Relaxed surfaces of HfReSi (P-62m)

Miller indices refer to the conventional cell with roughly a = 7.0 Å, c = 3.4 Å. A slab's termination, or an adsorbate's site, needn't be the most stable one. Unless it was free, the lattice is the bulk crystal's, which may come from another functional.

A (0001) slab (9 Hf, 9 Re and 9 Si atoms), relaxed in RPBE with the first 9 atoms held:
27
Lattice="7.0001 0 0 -3.5001 6.0623 0 0 0 23.5577" pbc="T T F"
Re 5.212 0 10.923
Re 0.894 1.549 10.923
Si 3.5 2.021 10.923
Si 0 4.042 10.923
Re -2.606 4.514 10.923
Si 0 0 12.635
Hf 2.822 0 12.635
Hf -1.411 2.444 12.635
Hf 2.089 3.618 12.635
Si 3.5 2.021 7.341
Si 0 4.042 7.341
Re 5.076 0 7.665
Re 0.962 1.667 7.665
Re -2.538 4.396 7.665
Si 0 0 9.168
Hf 2.804 0 9.161
Hf -1.402 2.428 9.161
Hf 2.098 3.634 9.161
Re 5.225 0 14.394
Re 0.888 1.538 14.394
Si 3.5 2.021 14.39
Si 0 4.042 14.39
Re -2.612 4.525 14.394
Hf 2.762 0 16.001
Hf -1.381 2.392 16.001
Hf 2.119 3.671 16.001
Si 0 0 16.209

A (0001) slab with CO added as an adsorbate (1 C, 9 Hf, 1 O, 9 Re and 9 Si atoms), relaxed in RPBE with the first 18 atoms held:
29
Lattice="7.0001 0 0 -3.5001 6.0623 0 0 0 23.5577" pbc="T T F"
Si 3.5 2.021 6.091
Si 0 4.042 6.091
Re 5.076 0 6.415
Re 0.962 1.667 6.415
Re -2.538 4.396 6.415
Si 0 0 7.918
Hf 2.804 0 7.911
Hf -1.402 2.428 7.911
Hf 2.098 3.634 7.911
Re 5.212 0 9.673
Re 0.894 1.549 9.673
Si 3.5 2.021 9.673
Si 0 4.042 9.673
Re -2.606 4.514 9.673
Si 0 0 11.385
Hf 2.822 0 11.385
Hf -1.411 2.444 11.385
Hf 2.089 3.618 11.385
Si 3.488 2.013 12.98
Re 5.206 0.007 13.092
Re 0.921 1.541 13.114
Re 4.394 4.509 13.102
Si 0.008 4.051 13.318
Hf 5.37 2.285 14.821
Hf 2.32 3.525 14.847
Si 3.473 6.06 14.847
Hf 2.751 0.243 14.86
C 3.651 2.061 15.971
O 2.382 1.842 16.405

A (0001) slab with CO added as an adsorbate (1 C, 9 Hf, 1 O, 9 Re and 9 Si atoms), relaxed in RPBE with the first 18 atoms held:
29
Lattice="7.0001 0 0 -3.5001 6.0623 0 0 0 23.5577" pbc="T T F"
Si 3.5 2.021 6.091
Si 0 4.042 6.091
Re 5.076 0 6.415
Re 0.962 1.667 6.415
Re -2.538 4.396 6.415
Si 0 0 7.918
Hf 2.804 0 7.911
Hf -1.402 2.428 7.911
Hf 2.098 3.634 7.911
Re 5.212 0 9.673
Re 0.894 1.549 9.673
Si 3.5 2.021 9.673
Si 0 4.042 9.673
Re -2.606 4.514 9.673
Si 0 0 11.385
Hf 2.822 0 11.385
Hf -1.411 2.444 11.385
Hf 2.089 3.618 11.385
Re 0.917 1.537 13.147
Si 3.526 1.962 13.138
Re -2.615 4.536 13.109
Si 0.038 4.006 13.152
Re 1.734 6.026 13.167
Hf 2.272 3.665 14.728
Hf -0.809 5.982 14.78
Hf 5.456 2.662 14.881
Si -0.127 0.224 14.956
C 4.235 4.602 15.419
O -1.508 4.448 16.18

A (0001) slab with CO added as an adsorbate (1 C, 9 Hf, 1 O, 9 Re and 9 Si atoms), relaxed in RPBE with the first 18 atoms held:
29
Lattice="7.0001 0 0 -3.5001 6.0623 0 0 0 23.5577" pbc="T T F"
Si 0 0 6.099
Hf 2.762 0 6.307
Hf -1.381 2.392 6.307
Hf 2.119 3.671 6.307
Re 5.225 0 7.913
Re 0.888 1.538 7.913
Si 3.5 2.021 7.917
Si 0 4.042 7.917
Re -2.612 4.525 7.913
Si 0 0 9.673
Hf 2.822 0 9.673
Hf -1.411 2.444 9.673
Hf 2.089 3.618 9.673
Re 5.212 0 11.385
Re 0.894 1.549 11.385
Si 3.5 2.021 11.385
Si 0 4.042 11.385
Re -2.606 4.514 11.385
Hf 2.775 0 13.132
Si 6.979 0 13.141
Hf 5.588 2.442 13.139
Hf 2.088 3.62 13.139
Re 0.939 1.683 14.644
Re 4.44 4.38 14.644
Re 5.102 0.001 14.752
Si 3.491 2.001 14.954
Si -0.009 4.062 14.955
C 5.223 0.004 16.697
O 5.334 0.007 17.861
